Relaxed surfaces of NaO4Ti5 (P-3m1)

Miller indices refer to the conventional cell with roughly a = 2.9 Å, c = 30.3 Å. A slab's termination, or an adsorbate's site, needn't be the most stable one. Unless it was free, the lattice is the bulk crystal's, which may come from another functional.

A (0001) slab with Na beyond the crystal's formula (Na3O8Ti10), relaxed in r2SCAN+rVV10:
21
Lattice="2.9383 0 0 -1.4692 2.5447 0 0 0 45.1384" pbc="T T F"
Na 0 0 7.429
O 0 1.696 8.977
Ti 1.469 0.848 10.141
Ti 0 0 12.378
O 0 1.696 13.693
Ti 1.469 0.848 14.994
Ti 0 0 17.208
O 0 1.696 18.482
Ti 1.469 0.848 19.823
O 0 1.696 20.991
Na 0 0 22.569
O 1.469 0.848 24.147
Ti 0 1.696 25.315
O 1.469 0.848 26.656
Ti 0 0 27.93
Ti 0 1.696 30.145
O 1.469 0.848 31.445
Ti 0 0 32.761
Ti 0 1.696 34.997
O 1.469 0.848 36.162
Na 0 0 37.71

A (0001) slab with NaTi beyond the crystal's formula (Na8O28Ti36), relaxed in r2SCAN+rVV10:
72
Lattice="2.9383 0 0 0 5.0893 0 0 0 75.4568" pbc="T T F"
Na 0 0.05 10.028
O 1.469 0.809 11.662
O 0 3.446 11.658
Ti 1.469 2.54 12.578
Ti 0 5.079 12.829
Ti 0 1.728 14.98
Ti 1.469 4.248 15.031
O 1.469 0.869 16.294
O 0 3.402 16.306
Ti 0 0.017 17.596
Ti 1.469 2.556 17.6
Ti 0 1.711 19.851
Ti 1.469 4.254 19.852
O 1.469 0.86 20.984
O 0 3.406 20.983
Na 0 0.011 22.574
Na 1.469 2.555 22.573
O 0 1.705 24.164
O 1.469 4.25 24.164
Ti 1.469 0.857 25.297
Ti 0 3.402 25.297
Ti 0 0.007 27.543
Ti 1.469 2.552 27.543
O 0 1.703 28.857
O 1.469 4.248 28.857
Ti 1.469 0.854 30.154
Ti 0 3.399 30.154
Ti 0 0.005 32.369
Ti 1.469 2.549 32.369
O 0 1.7 33.643
O 1.469 4.245 33.643
Ti 1.469 0.851 34.984
Ti 0 3.396 34.984
O 0 1.699 36.151
O 1.469 4.244 36.151
Na 0 0 37.728
Na 1.469 2.545 37.728
O 1.469 0.846 39.305
O 0 3.39 39.305
Ti 0 1.693 40.473
Ti 1.469 4.238 40.473
O 1.469 0.844 41.814
O 0 3.389 41.814
Ti 1.469 2.54 43.088
Ti 0 5.085 43.088
Ti 0 1.69 45.303
Ti 1.469 4.235 45.303
O 1.469 0.841 46.599
O 0 3.386 46.6
Ti 1.469 2.537 47.914
Ti 0 5.082 47.914
Ti 0 1.688 50.16
Ti 1.469 4.232 50.16
O 1.469 0.839 51.293
O 0 3.384 51.293
Na 1.469 2.534 52.883
Na 0 5.078 52.883
O 0 1.683 54.474
O 1.469 4.229 54.473
Ti 1.469 0.835 55.605
Ti 0 3.379 55.606
Ti 1.469 2.534 57.857
Ti 0 5.072 57.86
O 0 1.687 59.151
O 1.469 4.22 59.163
Ti 1.469 0.842 60.426
Ti 0 3.362 60.477
Ti 0 0.01 62.628
Ti 1.469 2.55 62.878
O 0 1.643 63.798
O 1.469 4.281 63.795
Na 0 5.04 65.429
